Relaxed crystal structures

In2AlAs3 (Cmc21), relaxed in r2SCAN+rVV10:
{"group": "Cmc2_1", "cell": {"a": 12.554, "b": 7.251, "c": 6.884}, "sites": [["In", "8b", 0.1638, 0.3304, 0], ["Al", "4a", 0, 0.1615, 0.4989], ["As", "8b", 0.158, 0.3246, 0.3826], ["As", "4a", 0, 0.1483, 0.8569]]}

In2AlSb3 (Cmc21), relaxed in r2SCAN+rVV10:
{"group": "Cmc2_1", "cell": {"a": 13.514, "b": 7.806, "c": 7.426}, "sites": [["In", "8b", 0.1644, 0.3311, 0], ["Al", "4a", 0, 0.1621, 0.4988], ["Sb", "8b", 0.1596, 0.3261, 0.3804], ["Sb", "4a", 0, 0.1522, 0.8593]]}

In2AlSb3 (P42/mnm), relaxed in r2SCAN+rVV10:
{"group": "P4_2/mnm", "cell": {"a": 7.798, "c": 13.607}, "sites": [["Al", "4f", 0.3288, 0.3288, 0], ["In", "8j", 0.3235, 0.3235, 0.334], ["Sb", "4g", 0.3267, 0.6733, 0], ["Sb", "8j", 0.1889, 0.1889, 0.159]]}

CuIn5Te8 (P-42m), relaxed in r2SCAN+rVV10:
{"group": "P-42m", "cell": {"a": 6.209, "c": 12.395}, "sites": [["Cu", "1a", 0, 0, 0], ["In", "1b", 0.5, 0.5, 0.5], ["In", "4m", 0, 0.5, 0.2382], ["Te", "4n", 0.258, 0.258, 0.1016], ["Te", "4n", 0.2244, 0.2244, 0.6155]]}

In8Al4SbAs11 (Pm), relaxed in r2SCAN+rVV10:
{"group": "Pm", "cell": {"a": 6.937, "b": 12.621, "c": 7.3, "beta": 90.09}, "sites": [["In", "2c", 0.007, 0.1733, 0.3395], ["In", "2c", 0.5071, 0.1651, 0.6728], ["In", "2c", 0.0072, 0.3378, 0.8368], ["In", "2c", 0.5059, 0.3373, 0.1731], ["Al", "1a", 0.4787, 0, 0.1654], ["Al", "1a", 0.0085, 0, 0.8218], ["Al", "1b", 0.5053, 0.5, 0.6656], ["Al", "1b", 1.0049, 0.5, 0.3445], ["As", "2c", 0.3851, 0.1611, 0.3301], ["As", "2c", 0.8874, 0.162, 0.6788], ["As", "2c", 0.3885, 0.3424, 0.8288], ["As", "2c", 0.8864, 0.346, 0.178], ["Sb", "1a", 0.8589, 0, 0.1518], ["As", "1a", 0.3616, 0, 0.8475], ["As", "1b", 0.8627, 0.5, 0.6528], ["As", "1b", 0.3622, 0.5, 0.3566]]}

In2AlAs3 (Cc), relaxed in r2SCAN+rVV10:
{"group": "Cc", "cell": {"a": 7.266, "b": 12.596, "c": 7.258, "beta": 109.34}, "sites": [["Al", "4a", 0, 0.0803, 0], ["In", "4a", 0.0005, 0.4158, -0.0009], ["In", "4a", -0.0006, 0.7538, -0.0006], ["As", "4a", 0.3578, 0.0844, 0.1162], ["As", "4a", 0.3853, 0.4258, 0.1391], ["As", "4a", 0.3806, 0.7398, 0.1172]]}

MgIn2Sb2Te (Cmc21), relaxed in r2SCAN+rVV10:
{"group": "Cmc2_1", "cell": {"a": 13.831, "b": 7.93, "c": 7.545}, "sites": [["In", "8b", 0.175, 0.3415, 0], ["Mg", "4a", 0, 0.1597, 0.5065], ["Sb", "8b", 0.1619, 0.3277, 0.3717], ["Te", "4a", 0, 0.1733, 0.8791]]}

In8Al4SbAs11 (P1), relaxed in r2SCAN+rVV10:
{"group": "P1", "cell": {"a": 10.056, "b": 7.295, "c": 10.07, "alpha": 111.33, "beta": 93.03, "gamma": 68.71}, "sites": [["In", "1a", 0.1536, 0.1666, 0.8254], ["In", "1a", 0.6612, 0.1676, 0.3348], ["In", "1a", 0.8369, 0.4918, 0.1625], ["In", "1a", 0.3336, 0.4981, 0.6658], ["In", "1a", 0.4165, 0.5231, 0.0882], ["In", "1a", 0.91, 0.506, 0.5849], ["In", "1a", 0.0823, 0.8304, 0.4115], ["In", "1a", 0.5974, 0.8213, 0.9087], ["Al", "1a", 0.2427, 0.1642, 0.2631], ["Al", "1a", 0.7465, 0.1593, 0.747], ["Al", "1a", 0.4978, 0.8387, 0.5005], ["Al", "1a", 0.999, 0.8392, 0.9985], ["Sb", "1a", 0.3478, 0.1682, 0.0324], ["As", "1a", 0.8469, 0.166, 0.5322], ["As", "1a", 0.0285, 0.4837, 0.3514], ["As", "1a", 0.534, 0.4828, 0.8466], ["As", "1a", 0.6005, 0.5202, 0.2845], ["As", "1a", 0.0953, 0.5207, 0.7808], ["As", "1a", 0.2802, 0.8307, 0.5943], ["As", "1a", 0.786, 0.8316, 0.1006], ["As", "1a", 0.4281, 0.1502, 0.4332], ["As", "1a", 0.9237, 0.1479, 0.9264], ["As", "1a", 0.1746, 0.8545, 0.1804], ["As", "1a", 0.678, 0.8497, 0.6758]]}

In8Al4SbAs11 (Cm), relaxed in r2SCAN+rVV10:
{"group": "Cm", "cell": {"a": 15.672, "b": 12.617, "c": 7.3, "beta": 117.67}, "sites": [["In", "4b", 0, 0.1624, 0], ["In", "4b", 0.0001, 0.3346, 0.4985], ["In", "4b", 0.2466, 0.336, 0.0812], ["In", "4b", 0.2541, 0.1714, 0.5872], ["Al", "2a", 0.2535, 0, 0.1012], ["Al", "2a", 0.4984, 0, 0.0058], ["Al", "2a", 0.7466, 0, 0.5763], ["Al", "2a", 0.9871, 0, 0.4929], ["Sb", "2a", 0.1769, 0, 0.6972], ["As", "2a", 0.4305, 0, 0.2507], ["As", "2a", 0.6771, 0, 0.1962], ["As", "2a", 0.9247, 0, 0.7447], ["As", "4b", 0.1896, 0.3436, 0.6814], ["As", "4b", 0.1907, 0.1598, 0.1862], ["As", "4b", 0.4366, 0.3406, 0.2781], ["As", "4b", 0.4436, 0.1595, 0.7871]]}

In2AlAs3 (Cmc21), relaxed in r2SCAN+rVV10:
{"group": "Cmc2_1", "cell": {"a": 4.182, "b": 21.795, "c": 6.888}, "sites": [["Al", "4a", 0, 0.4465, 0], ["In", "4a", 0, 0.1064, 1.0046], ["In", "4a", 0, 0.7806, 0.0042], ["As", "4a", 0, 0.4503, 0.3594], ["As", "4a", 0, 0.1042, 0.3885], ["As", "4a", 0, 0.7795, 0.3836]]}

In2AlAs3 (C2221), relaxed in r2SCAN+rVV10:
{"group": "C222_1", "cell": {"a": 5.938, "b": 17.78, "c": 5.938}, "sites": [["Al", "4b", 0, 0.0805, 0.25], ["In", "4b", 0, 0.4178, 0.25], ["In", "4b", 0, 0.7525, 0.25], ["As", "4a", 0.2276, 0, 0], ["As", "8c", 0.2399, 0.1621, 0.4822]]}

In2AlAs3 (Cc), relaxed in r2SCAN+rVV10:
{"group": "Cc", "cell": {"a": 12.578, "b": 7.255, "c": 13.733, "beta": 90.01}, "sites": [["Al", "4a", 0, 0.1643, 0], ["In", "4a", 0.327, 0.1619, 0.0006], ["In", "4a", 0.6648, 0.1704, 0.0004], ["Al", "4a", 0.161, -0.0002, 0.2502], ["In", "4a", 0.4974, -0.0013, 0.2506], ["In", "4a", 0.8341, 0.0002, 0.2507], ["As", "4a", 0.0064, 0.1595, 0.1808], ["As", "4a", 0.3209, 0.1566, 0.192], ["As", "4a", 0.6653, 0.1824, 0.1917], ["As", "4a", 0.1544, 0.9935, 0.429], ["As", "4a", 0.84, 0.9939, 0.4419], ["As", "4a", 0.4974, 0.0158, 0.4419]]}
